Relaxed crystal structures

CrTiSbO6 (P42nm), relaxed in r2SCAN:
{"group": "P4_2nm", "cell": {"a": 4.607, "c": 9.056}, "sites": [["Cr", "2a", 0, 0, 0], ["Ti", "2a", 0, 0, 0.3294], ["Sb", "2a", 0, 0, 0.6662], ["O", "4c", 0.3055, 0.3055, -0.0016], ["O", "4c", 0.304, 0.304, 0.3329], ["O", "4c", 0.3056, 0.3056, 0.6694]]}

TiRuIrO6 (P42nm), relaxed in r2SCAN:
{"group": "P4_2nm", "cell": {"a": 4.567, "c": 9.136}, "sites": [["Ru", "2a", 0, 0, 0], ["Ti", "2a", 0, 0, 0.3289], ["Ir", "2a", 0, 0, 0.6618], ["O", "4c", 0.3015, 0.3015, -0.0069], ["O", "4c", 0.3052, 0.3052, 0.3305], ["O", "4c", 0.3013, 0.3013, 0.6681]]}

CrRuIrO6 (P42nm), relaxed in r2SCAN:
{"group": "P4_2nm", "cell": {"a": 4.478, "c": 9.191}, "sites": [["Ru", "2a", 0, 0, 0], ["Cr", "2a", 0, 0, 0.331], ["Ir", "2a", 0, 0, 0.6644], ["O", "4c", 0.3045, 0.3045, -0.0043], ["O", "4c", 0.3039, 0.3039, 0.3322], ["O", "4c", 0.3046, 0.3046, 0.6681]]}

RhRuTcO6 (P42nm), relaxed in r2SCAN:
{"group": "P4_2nm", "cell": {"a": 4.545, "c": 9.25}, "sites": [["Ru", "2a", 0, 0, 0], ["Tc", "2a", 0, 0, 0.3325], ["Rh", "2a", 0, 0, 0.6658], ["O", "4c", 0.3035, 0.3035, -0.0056], ["O", "4c", 0.3031, 0.3031, 0.3345], ["O", "4c", 0.3085, 0.3085, 0.6684]]}

AlReTcO6 (P42nm), relaxed in r2SCAN:
{"group": "P4_2nm", "cell": {"a": 4.642, "c": 8.39}, "sites": [["Al", "2a", 0, 0, 0], ["Tc", "2a", 0, 0, 0.3482], ["Re", "2a", 0, 0, 0.6519], ["O", "4c", 0.2753, 0.2753, 0.0057], ["O", "4c", 0.3069, 0.3069, 0.3329], ["O", "4c", 0.2987, 0.2987, 0.6625]]}

AlRuReO6 (P42nm), relaxed in r2SCAN:
{"group": "P4_2nm", "cell": {"a": 4.631, "c": 8.345}, "sites": [["Al", "2a", 0, 0, 0], ["Ru", "2a", 0, 0, 0.3449], ["Re", "2a", 0, 0, 0.6511], ["O", "4c", 0.2765, 0.2765, 0.0079], ["O", "4c", 0.3121, 0.3121, 0.3305], ["O", "4c", 0.2963, 0.2963, 0.6603]]}

RuIrVO6 (P42nm), relaxed in r2SCAN:
{"group": "P4_2nm", "cell": {"a": 4.488, "c": 9.247}, "sites": [["Ru", "2a", 0, 0, 0], ["V", "2a", 0, 0, 0.331], ["Ir", "2a", 0, 0, 0.6633], ["O", "4c", 0.3054, 0.3054, -0.0052], ["O", "4c", 0.3009, 0.3009, 0.3305], ["O", "4c", 0.306, 0.306, 0.6674]]}

RuOsVO6 (P42nm), relaxed in r2SCAN:
{"group": "P4_2nm", "cell": {"a": 4.515, "c": 9.199}, "sites": [["Ru", "2a", 0, 0, 0], ["V", "2a", 0, 0, 0.3318], ["Os", "2a", 0, 0, 0.6635], ["O", "4c", 0.3064, 0.3064, -0.0018], ["O", "4c", 0.301, 0.301, 0.3295], ["O", "4c", 0.3029, 0.3029, 0.668]]}
